Relaxed surfaces of La2IrSi3 (Fmmm)

Miller indices refer to the conventional cell with roughly a = 8.3 Å, b = 14.3 Å, c = 8.7 Å. A slab's termination, or an adsorbate's site, needn't be the most stable one. Unless it was free, the lattice is the bulk crystal's, which may come from another functional.

A (111) slab (4 Ir, 8 La and 12 Si atoms), relaxed in RPBE:
24
Lattice="6.0786 0 0 -2.8839 7.8432 0 0 0 24.9774" pbc="T T F"
Si 4.248 3.762 7.982
Si 2.801 7.713 7.964
La 2.716 1.015 8.334
La 1.261 4.887 8.326
Ir -0.292 2.115 8.717
Si -1.741 6.036 8.753
Si 1.113 2.613 10.595
Ir -0.22 6.582 10.553
La 4.192 3.748 11.126
La 2.757 7.651 11.145
Si 2.576 0.925 11.536
Si 1.124 4.847 11.541
Si 4.023 1.443 13.436
Si 2.57 5.364 13.441
La -0.494 6.482 13.832
La 0.954 2.542 13.851
Si 4.034 3.677 14.382
Ir 2.482 7.55 14.425
Si 0.809 0.253 16.224
Ir -0.64 4.174 16.261
La 2.43 5.274 16.643
La 3.885 1.402 16.651
Si 0.899 2.527 16.995
Si -0.538 6.42 17.013

A (111) slab with OH added as an adsorbate (1 H, 4 Ir, 8 La, 1 O and 12 Si atoms), relaxed in RPBE with the first 14 atoms held:
26
Lattice="6.0786 0 0 -2.8839 7.8432 0 0 0 24.9774" pbc="T T F"
Si 4.248 3.762 6.732
Si 2.801 7.713 6.714
La 2.716 1.015 7.084
La 1.261 4.887 7.076
Ir -0.292 2.115 7.467
Si -1.741 6.036 7.503
Si 1.113 2.613 9.345
Ir -0.22 6.582 9.303
La 4.192 3.748 9.876
La 2.757 7.651 9.895
Si 2.576 0.925 10.286
Si 1.124 4.847 10.291
Si 4.023 1.443 12.186
Si 2.57 5.364 12.191
La 0.936 2.559 12.591
La -0.485 6.477 12.583
Si 4 3.673 13.146
Ir 2.499 7.554 13.192
Si 0.83 0.314 14.945
Ir -0.62 4.162 14.98
La 3.912 1.434 15.407
La 2.342 5.299 15.412
Si 0.975 2.561 15.778
Si -0.756 6.34 15.769
O 0.615 7.02 16.848
H 0.427 6.906 17.795

A (111) slab with OH added as an adsorbate (1 H, 4 Ir, 8 La, 1 O and 12 Si atoms), relaxed in RPBE with the first 14 atoms held:
26
Lattice="6.0786 0 0 -2.8839 7.8432 0 0 0 24.9774" pbc="T T F"
Si 4.248 3.762 6.732
Si 2.801 7.713 6.714
La 2.716 1.015 7.084
La 1.261 4.887 7.076
Ir -0.292 2.115 7.467
Si -1.741 6.036 7.503
Si 1.113 2.613 9.345
Ir -0.22 6.582 9.303
La 4.192 3.748 9.876
La 2.757 7.651 9.895
Si 2.576 0.925 10.286
Si 1.124 4.847 10.291
Si 4.023 1.443 12.186
Si 2.57 5.364 12.191
La -0.482 6.477 12.537
La 0.925 2.574 12.598
Ir 2.475 7.548 13.15
Si 3.955 3.65 13.192
Si 0.843 0.349 14.827
Ir -0.703 4.09 15.02
La 3.894 1.281 15.567
La 2.26 5.457 15.588
Si -0.83 6.314 15.611
Si 0.926 2.54 15.793
O 1.841 7.368 17.064
H 2.666 7.657 17.494
